Relaxed structures: V3Al

In V3Al, every Al atom was replaced by Si, Zn or Sn. Each began in the structure of V3Al, and the atoms and the lattice relaxed within its symmetry.

V3Al (P4/mmm), relaxed in AM05 (VASP):
{"group": "P4/mmm", "cell": {"a": 3.043, "c": 5.842}, "sites": [["Al", "1b", 0, 0, 0.5], ["V", "1a", 0, 0, 0], ["V", "2h", 0.5, 0.5, 0.2251]]}

V3Al (P4/mmm), relaxed in BEEF-vdW (VASP):
{"group": "P4/mmm", "cell": {"a": 3.082, "c": 5.876}, "sites": [["Al", "1b", 0, 0, 0.5], ["V", "1a", 0, 0, 0], ["V", "2h", 0.5, 0.5, 0.2272]]}

V3Al (P4/mmm), relaxed in r2SCAN+SOC (our DFT code):
{"group": "P4/mmm", "cell": {"a": 3.065, "c": 5.852}, "sites": [["Al", "1b", 0, 0, 0.5], ["V", "1a", 0, 0, 0], ["V", "2h", 0.5, 0.5, 0.2256]]}

V3Si (P4/mmm), relaxed in r2SCAN (our DFT code):
{"group": "P4/mmm", "cell": {"a": 3.104, "c": 5.391}, "sites": [["Si", "1b", 0, 0, 0.5], ["V", "1a", 0, 0, 0], ["V", "2h", 0.5, 0.5, 0.2575]]}

V3Si (P4/mmm), relaxed in PBEsol (our DFT code):
{"group": "P4/mmm", "cell": {"a": 3.086, "c": 5.364}, "sites": [["Si", "1b", 0, 0, 0.5], ["V", "1a", 0, 0, 0], ["V", "2h", 0.5, 0.5, 0.2568]]}

V3Si (P4/mmm), relaxed in AM05 (VASP):
{"group": "P4/mmm", "cell": {"a": 3.083, "c": 5.369}, "sites": [["Si", "1b", 0, 0, 0.5], ["V", "1a", 0, 0, 0], ["V", "2h", 0.5, 0.5, 0.2568]]}

V3Si (P4/mmm), relaxed in BEEF-vdW (VASP):
{"group": "P4/mmm", "cell": {"a": 3.12, "c": 5.414}, "sites": [["Si", "1b", 0, 0, 0.5], ["V", "1a", 0, 0, 0], ["V", "2h", 0.5, 0.5, 0.2584]]}

V3Si (P4/mmm), relaxed in r2SCAN+SOC (our DFT code):
{"group": "P4/mmm", "cell": {"a": 3.104, "c": 5.391}, "sites": [["Si", "1b", 0, 0, 0.5], ["V", "1a", 0, 0, 0], ["V", "2h", 0.5, 0.5, 0.2574]]}

V3Si (P4/mmm), relaxed in HSE06 (our DFT code):
{"group": "P4/mmm", "cell": {"a": 3.096, "c": 5.344}, "sites": [["Si", "1b", 0, 0, 0.5], ["V", "1a", 0, 0, 0], ["V", "2h", 0.5, 0.5, 0.2544]]}

V3Si (P4/mmm), relaxed in LDA (CP2K):
{"group": "P4/mmm", "cell": {"a": 3.061, "c": 5.308}, "sites": [["Si", "1b", 0, 0, 0.5], ["V", "1a", 0, 0, 0], ["V", "2h", 0.5, 0.5, 0.2557]]}

V3Zn (P4/mmm), relaxed in PBEsol (our DFT code):
{"group": "P4/mmm", "cell": {"a": 3.024, "c": 5.733}, "sites": [["V", "1a", 0, 0, 0], ["V", "2h", 0.5, 0.5, 0.234], ["Zn", "1b", 0, 0, 0.5]]}

V3Zn (P4/mmm), relaxed in AM05 (VASP):
{"group": "P4/mmm", "cell": {"a": 3.024, "c": 5.744}, "sites": [["V", "1a", 0, 0, 0], ["V", "2h", 0.5, 0.5, 0.234], ["Zn", "1b", 0, 0, 0.5]]}

V3Zn (P4/mmm), relaxed in BEEF-vdW (VASP):
{"group": "P4/mmm", "cell": {"a": 3.065, "c": 5.855}, "sites": [["V", "1a", 0, 0, 0], ["V", "2h", 0.5, 0.5, 0.2317], ["Zn", "1b", 0, 0, 0.5]]}

V3Zn (P4/mmm), relaxed in r2SCAN+SOC (our DFT code):
{"group": "P4/mmm", "cell": {"a": 3.041, "c": 5.784}, "sites": [["V", "1a", 0, 0, 0], ["V", "2h", 0.5, 0.5, 0.2336], ["Zn", "1b", 0, 0, 0.5]]}

V3Zn (P4/mmm), relaxed in HSE06 (our DFT code):
{"group": "P4/mmm", "cell": {"a": 3.03, "c": 5.821}, "sites": [["V", "1a", 0, 0, 0], ["V", "2h", 0.5, 0.5, 0.2269], ["Zn", "1b", 0, 0, 0.5]]}

V3Zn (P4/mmm), relaxed in LDA (CP2K):
{"group": "P4/mmm", "cell": {"a": 2.995, "c": 5.665}, "sites": [["V", "1a", 0, 0, 0], ["V", "2h", 0.5, 0.5, 0.2343], ["Zn", "1b", 0, 0, 0.5]]}

V3Sn (P4/mmm), relaxed in r2SCAN (our DFT code):
{"group": "P4/mmm", "cell": {"a": 3.231, "c": 5.801}, "sites": [["Sn", "1b", 0, 0, 0.5], ["V", "1a", 0, 0, 0], ["V", "2h", 0.5, 0.5, 0.2138]]}

V3Sn (P4/mmm), relaxed in PBEsol (our DFT code):
{"group": "P4/mmm", "cell": {"a": 3.2, "c": 5.791}, "sites": [["Sn", "1b", 0, 0, 0.5], ["V", "1a", 0, 0, 0], ["V", "2h", 0.5, 0.5, 0.2136]]}

V3Sn (P4/mmm), relaxed in AM05 (VASP):
{"group": "P4/mmm", "cell": {"a": 3.199, "c": 5.799}, "sites": [["Sn", "1b", 0, 0, 0.5], ["V", "1a", 0, 0, 0], ["V", "2h", 0.5, 0.5, 0.2138]]}

V3Sn (P4/mmm), relaxed in BEEF-vdW (VASP):
{"group": "P4/mmm", "cell": {"a": 3.246, "c": 5.871}, "sites": [["Sn", "1b", 0, 0, 0.5], ["V", "1a", 0, 0, 0], ["V", "2h", 0.5, 0.5, 0.2129]]}

V3Sn (P4/mmm), relaxed in r2SCAN+SOC (our DFT code):
{"group": "P4/mmm", "cell": {"a": 3.231, "c": 5.8}, "sites": [["Sn", "1b", 0, 0, 0.5], ["V", "1a", 0, 0, 0], ["V", "2h", 0.5, 0.5, 0.2136]]}

V3Sn (P4/mmm), relaxed in HSE06 (our DFT code):
{"group": "P4/mmm", "cell": {"a": 3.225, "c": 5.749}, "sites": [["Sn", "1b", 0, 0, 0.5], ["V", "1a", 0, 0, 0], ["V", "2h", 0.5, 0.5, 0.2104]]}

V3Sn (P4/mmm), relaxed in LDA (CP2K):
{"group": "P4/mmm", "cell": {"a": 3.165, "c": 5.759}, "sites": [["Sn", "1b", 0, 0, 0.5], ["V", "1a", 0, 0, 0], ["V", "2h", 0.5, 0.5, 0.2123]]}

V3Zn (P4/mmm), held on the lattice of V3Al, relaxed in r2SCAN (our DFT code):
{"group": "P4/mmm", "cell": {"a": 3.066, "c": 5.849}, "sites": [["V", "1a", 0, 0, 0], ["V", "2h", 0.5, 0.5, 0.2322], ["Zn", "1b", 0, 0, 0.5]]}

V3Zn (P4/mmm), held on the lattice of V3Al, relaxed in PBEsol (our DFT code):
{"group": "P4/mmm", "cell": {"a": 3.043, "c": 5.838}, "sites": [["V", "1a", 0, 0, 0], ["V", "2h", 0.5, 0.5, 0.2315], ["Zn", "1b", 0, 0, 0.5]]}

V3Zn (P4/mmm), held on the lattice of V3Al, relaxed in AM05 (VASP):
{"group": "P4/mmm", "cell": {"a": 3.043, "c": 5.841}, "sites": [["V", "1a", 0, 0, 0], ["V", "2h", 0.5, 0.5, 0.2317], ["Zn", "1b", 0, 0, 0.5]]}

V3Zn (P4/mmm), held on the lattice of V3Al, relaxed in BEEF-vdW (VASP):
{"group": "P4/mmm", "cell": {"a": 3.083, "c": 5.875}, "sites": [["V", "1a", 0, 0, 0], ["V", "2h", 0.5, 0.5, 0.2309], ["Zn", "1b", 0, 0, 0.5]]}

V3Zn (P4/mmm), held on the lattice of V3Al, relaxed in r2SCAN+SOC (our DFT code):
{"group": "P4/mmm", "cell": {"a": 3.065, "c": 5.852}, "sites": [["V", "1a", 0, 0, 0], ["V", "2h", 0.5, 0.5, 0.2319], ["Zn", "1b", 0, 0, 0.5]]}

V3Zn (P4/mmm), held on the lattice of V3Al, relaxed in HSE06 (our DFT code):
{"group": "P4/mmm", "cell": {"a": 3.06, "c": 5.804}, "sites": [["V", "1a", 0, 0, 0], ["V", "2h", 0.5, 0.5, 0.227], ["Zn", "1b", 0, 0, 0.5]]}

V3Zn (P4/mmm), held on the lattice of V3Al, relaxed in LDA (CP2K):
{"group": "P4/mmm", "cell": {"a": 3.01, "c": 5.768}, "sites": [["V", "1a", 0, 0, 0], ["V", "2h", 0.5, 0.5, 0.2319], ["Zn", "1b", 0, 0, 0.5]]}
